Relaxed structures: amorphous SiO2/HfO2 with an oxide layer of 50% Sr and 50% Th

Each slab has the added oxide between SiO2 below and HfO2 above. Learned potentials melted, quenched and relaxed it. DFT then relaxed only its middle, for up to 12 steps.

A slab (Hf24O108Si24Sr4Th4), relaxed in r2SCAN:
164
Lattice="10.5 0 0 0 10.5 0 0 0 29" pbc="T T F"
O 7.371 4.934 5.097
O 4.651 5.591 5.069
O 1.428 1.684 5.344
O 9.384 2.866 5.339
O 2.756 3.813 5.305
O 6.246 7.569 5.283
O 9.777 0.232 5.608
Si 6.162 5.963 5.586
O 4.251 1.66 5.771
Si 10.389 1.69 5.912
O 6.855 2.518 5.948
Si 8.045 3.649 5.925
Si 3.29 5.213 5.887
O 2.093 6.323 5.9
O 6.211 10.37 5.91
Si 2.782 2.344 5.993
O 8.3 8.687 6.057
O 0.492 8.458 6.247
Si 6.706 8.83 6.229
Si 5.757 1.38 6.384
Si 9.676 9.382 6.492
Si 1.117 7.121 6.938
O 6.214 5.723 7.191
O 8.59 4.231 7.365
O 3.717 4.89 7.418
O 10.267 6.33 7.424
O 10.495 1.789 7.544
O 2.528 2.356 7.611
O 6.161 8.542 7.726
O 5.701 1.542 7.997
O 9.468 9.701 8.063
O 0.676 4.146 8.229
Si 9.78 4.975 8.19
Si 5.046 5.304 8.223
O 2.06 7.514 8.209
O 3.788 9.762 8.193
Si 1.121 2.605 8.385
Si 5.378 10.09 8.438
Si 2.558 8.912 8.912
O 5.742 4.098 8.991
O 4.645 6.498 9.234
O 1.232 9.743 9.212
Si 10.135 9.324 9.523
O 9.29 5.244 9.702
O 1.551 2.249 9.917
O 9.694 7.834 9.919
O 5.768 10.081 10.017
Sr 7.333 6.785 10.18
O 2.065 5.943 10.349
Si 3.438 6.73 10.35
O 3.18 8.375 10.321
Si 5.522 3.587 10.51
O 6.108 2.095 10.676
O 3.898 3.491 10.706
O 9.825 10.248 10.837
O 3.728 0.91 11.038
Si 2.783 2.331 11.009
Si 5.383 0.748 11.141
O 6.317 4.63 11.413
Th 0.145 6.059 11.583
O 4.282 6.556 11.691
O 0.412 8.206 12.268
O 2.144 2.496 12.44
Si 9.952 9.548 12.351
O 7.665 6.833 12.584
O 5.827 0.421 12.666
O 9.449 4.696 12.816
O 8.388 9.332 12.787
Sr 2.578 9.6 12.759
O 2.267 5.365 13.114
Si 3.616 6.257 13.139
O 7.746 2.373 13.209
O 0.33 10.485 13.32
Sr 10.296 2.369 13.457
Th 7.199 4.639 13.508
Si 7.806 8.068 13.679
Si 6.485 1.526 13.776
O 4.81 5.46 13.937
O 3.44 7.658 13.903
O 5.342 2.677 13.955
Th 3.201 3.457 14.504
O 6.445 8.226 14.54
O 9.09 7.74 14.644
O 1.941 1.926 15.078
O 6.926 0.871 15.207
O 9.49 1.593 15.561
O 7.149 5.733 15.598
Th 4.828 7.082 15.818
Sr 0.73 0.056 15.941
Si 8.047 1.611 16.215
O 10.277 5.327 16.187
Hf 8.786 6.612 16.24
O 3.523 4.8 16.253
O 3.301 8.7 16.383
O 7.52 3.096 16.593
O 8.174 0.67 17.612
O 8.418 8.145 17.599
O 5.484 8.291 17.818
O 2.09 0.345 17.889
O 5.35 5.72 17.917
O 5.346 0.333 18.007
O 5.14 3.187 17.982
Hf 0.14 4.607 18.017
O 8.632 5.584 18.104
O 1.847 5.849 18.063
Hf 3.693 9.636 18.065
O 1.662 3.23 18.189
Hf 6.901 4.235 18.169
Hf 3.451 4.376 18.287
Hf 7.018 9.524 18.303
O 9.517 3.07 18.606
Hf 1.9 1.565 19.447
O 0.034 8.073 19.373
O 3.416 8.122 19.382
Hf 8.747 1.572 19.513
Hf 5.232 1.766 19.489
Hf 5.328 6.945 19.527
Hf 8.802 7.043 19.525
O 7.037 2.821 19.599
Hf 1.691 7.049 19.601
O 3.516 2.841 19.776
O 7.071 8.156 19.822
O 0.047 0.709 19.944
O 0.026 5.557 19.947
O 3.573 0.333 19.98
O 7.087 0.268 19.968
O 3.637 5.613 19.975
O 6.928 5.58 19.971
O 1.791 1.515 21.634
O 5.286 1.513 21.628
O 8.795 1.516 21.627
O 1.792 6.763 21.631
O 5.289 6.764 21.631
O 8.792 6.767 21.628
O 1.79 4.241 21.824
O 5.287 4.243 21.82
O 8.789 4.245 21.821
O 1.792 9.49 21.822
O 5.288 9.492 21.826
O 8.791 9.496 21.823
Hf 0.043 0.112 22.115
Hf 3.539 0.111 22.12
Hf 7.039 0.11 22.113
Hf 0.039 5.361 22.114
Hf 3.538 5.362 22.116
Hf 7.038 5.362 22.114
Hf 1.789 2.777 23.216
Hf 5.287 2.776 23.209
Hf 8.789 2.775 23.209
Hf 1.79 8.026 23.214
Hf 5.289 8.025 23.215
Hf 8.79 8.028 23.211
O 0.04 1.487 23.586
O 3.54 1.488 23.588
O 7.04 1.486 23.579
O 0.037 3.928 23.64
O 3.539 3.929 23.642
O 7.036 3.926 23.636
O 0.04 6.738 23.582
O 3.539 6.737 23.586
O 7.041 6.737 23.583
O 0.04 9.18 23.64
O 3.538 9.178 23.646
O 7.04 9.178 23.639

A slab (Hf24O108Si24Sr4Th4), relaxed in r2SCAN:
164
Lattice="10.5 0 0 0 10.5 0 0 0 30" pbc="T T F"
O 0.847 8.879 5.356
O 0.932 1.259 5.572
O 0.265 6.257 5.683
O 2.784 7.264 5.699
Si 1.23 7.497 6.127
Si 0.783 10.255 6.207
O 1.045 3.868 6.277
O 8.918 4.305 6.345
O 5.348 8.243 6.309
O 4.71 5.647 6.436
Si 10.377 4.962 6.59
Si 4.135 7.156 6.556
Si 1.398 2.364 6.701
O 9.794 10.191 6.804
O 8.168 1.87 6.927
O 2.973 2.084 7.003
O 4.761 0.127 7.093
O 6.418 3.913 7.124
O 2.071 10.156 7.226
Si 7.937 3.423 7.3
O 7.31 9.97 7.309
Si 5.804 9.42 7.377
Si 8.584 0.428 7.551
Si 3.33 0.616 7.632
Si 5.347 4.935 7.752
O 1.03 7.616 7.756
O 0.608 2.029 8.082
O 3.703 7.353 8.114
O 10.328 5.417 8.152
O 4.253 4.157 8.661
O 5.888 6.121 8.774
O 8.192 3.64 8.874
Si 0.256 6.779 8.921
O 5.713 8.797 8.881
O 9.165 0.664 9.073
O 3.46 0.611 9.24
Si 4.938 7.411 9.171
O 9.499 7.659 9.334
Si 10.472 1.534 9.483
Si 3.95 3.786 10.218
O 1.069 6.272 10.254
O 1.059 0.684 10.376
Si 8.764 3.762 10.401
Si 2.674 1.085 10.549
O 2.764 2.707 10.503
O 10.065 2.762 10.463
O 4.528 7.51 10.693
O 5.318 3.224 10.815
O 9.208 5.244 10.926
O 3.449 5.114 10.965
Sr 8.029 7.669 11.021
O 7.751 3.183 11.524
Si 0.13 5.967 11.595
Si 3.913 6.428 11.742
O 3.168 0.291 11.838
O 6.255 0.961 11.853
Si 6.29 2.573 11.939
O 10.194 7.454 12.121
O 5.185 5.96 12.641
O 2.783 7.172 12.582
O 0.688 4.988 12.72
Th 1.429 9.14 12.696
O 6.221 8.373 12.963
O 5.761 2.956 13.436
Th 5.191 10.384 13.482
Sr 0.079 2.742 13.696
Si 5.996 6.928 13.67
O 7.421 6.205 13.948
O 0.669 0.145 13.991
O 3.159 9.608 14.171
O 8.436 3.718 14.586
Sr 2.204 5.814 14.551
O 0.773 7.895 14.644
O 7.05 1.077 14.798
O 4.985 7.024 14.941
O 1.956 3.467 14.975
Si 8.125 5.23 15.082
O 8.711 8.689 15.302
Hf 6.381 2.933 15.371
O 9.447 6.094 15.589
Si 9.938 7.685 15.592
O 5.667 9.54 15.615
O 4.397 3.425 16.058
O 6.955 4.821 16.149
Si 4.945 8.165 16.136
Th 1.776 9.942 16.074
Si 2.777 3.021 16.293
Th 7.917 10.4 16.503
O 2.681 1.416 16.574
O 3.421 8.357 16.6
O 10.131 0.804 16.871
O 0.121 8.165 16.997
O 6.567 1.857 17.236
O 5.956 7.62 17.289
O 1.952 3.847 17.536
Sr 5.466 4.86 18.027
O 1.442 9.877 18.614
O 1.569 6.495 18.744
O 6.771 9.96 18.663
Hf 0.12 1.01 18.829
O 4.407 2.839 18.815
O 9.825 2.986 18.831
Hf 0.573 4.727 18.771
O 9.556 6.323 18.804
O 9.351 9.835 18.806
O 4.234 10.051 18.816
Hf 5.521 1.205 18.919
O 4.284 6.646 18.958
Hf 0.308 8.098 19.063
Hf 5.383 8.33 19.101
O 7.271 4.631 19.782
O 1.813 1.438 20.003
O 7.075 1.464 20.188
O 7.037 7.948 20.208
Hf 8.413 3.043 20.325
O 1.768 4.503 20.289
Hf 8.299 6.301 20.337
Hf 2.937 6.432 20.33
Hf 8.1 9.901 20.311
Hf 2.83 10.038 20.283
Hf 3.184 2.994 20.36
O 1.77 8.257 20.52
O 9.538 1.097 20.703
O 4.298 1.176 20.82
O 9.515 8.194 20.768
O 4.261 8.336 20.841
O 4.224 4.735 20.856
O 9.605 4.707 20.862
O 3.124 2.964 22.448
O 8.371 2.962 22.445
O 3.119 6.456 22.451
O 8.369 6.456 22.452
O 3.123 9.955 22.452
O 8.371 9.953 22.45
O 0.397 2.958 22.645
O 5.648 2.957 22.64
O 5.646 6.456 22.648
O 0.397 9.955 22.648
O 5.647 9.956 22.645
O 0.395 6.457 22.654
Hf 4.535 1.207 22.934
Hf 9.785 1.207 22.932
Hf 4.531 4.706 22.933
Hf 9.782 4.707 22.938
Hf 4.532 8.204 22.935
Hf 9.782 8.206 22.941
Hf 1.869 2.958 24.032
Hf 7.119 2.958 24.029
Hf 1.868 6.455 24.037
Hf 7.117 6.455 24.035
Hf 1.868 9.955 24.036
Hf 7.117 9.955 24.033
O 3.162 1.209 24.404
O 8.411 1.209 24.399
O 3.16 4.706 24.407
O 8.411 4.705 24.409
O 3.159 8.206 24.405
O 8.409 8.207 24.411
O 0.722 1.208 24.459
O 5.972 1.208 24.458
O 0.719 4.705 24.464
O 5.97 4.705 24.458
O 0.719 8.209 24.468
O 5.969 8.207 24.461
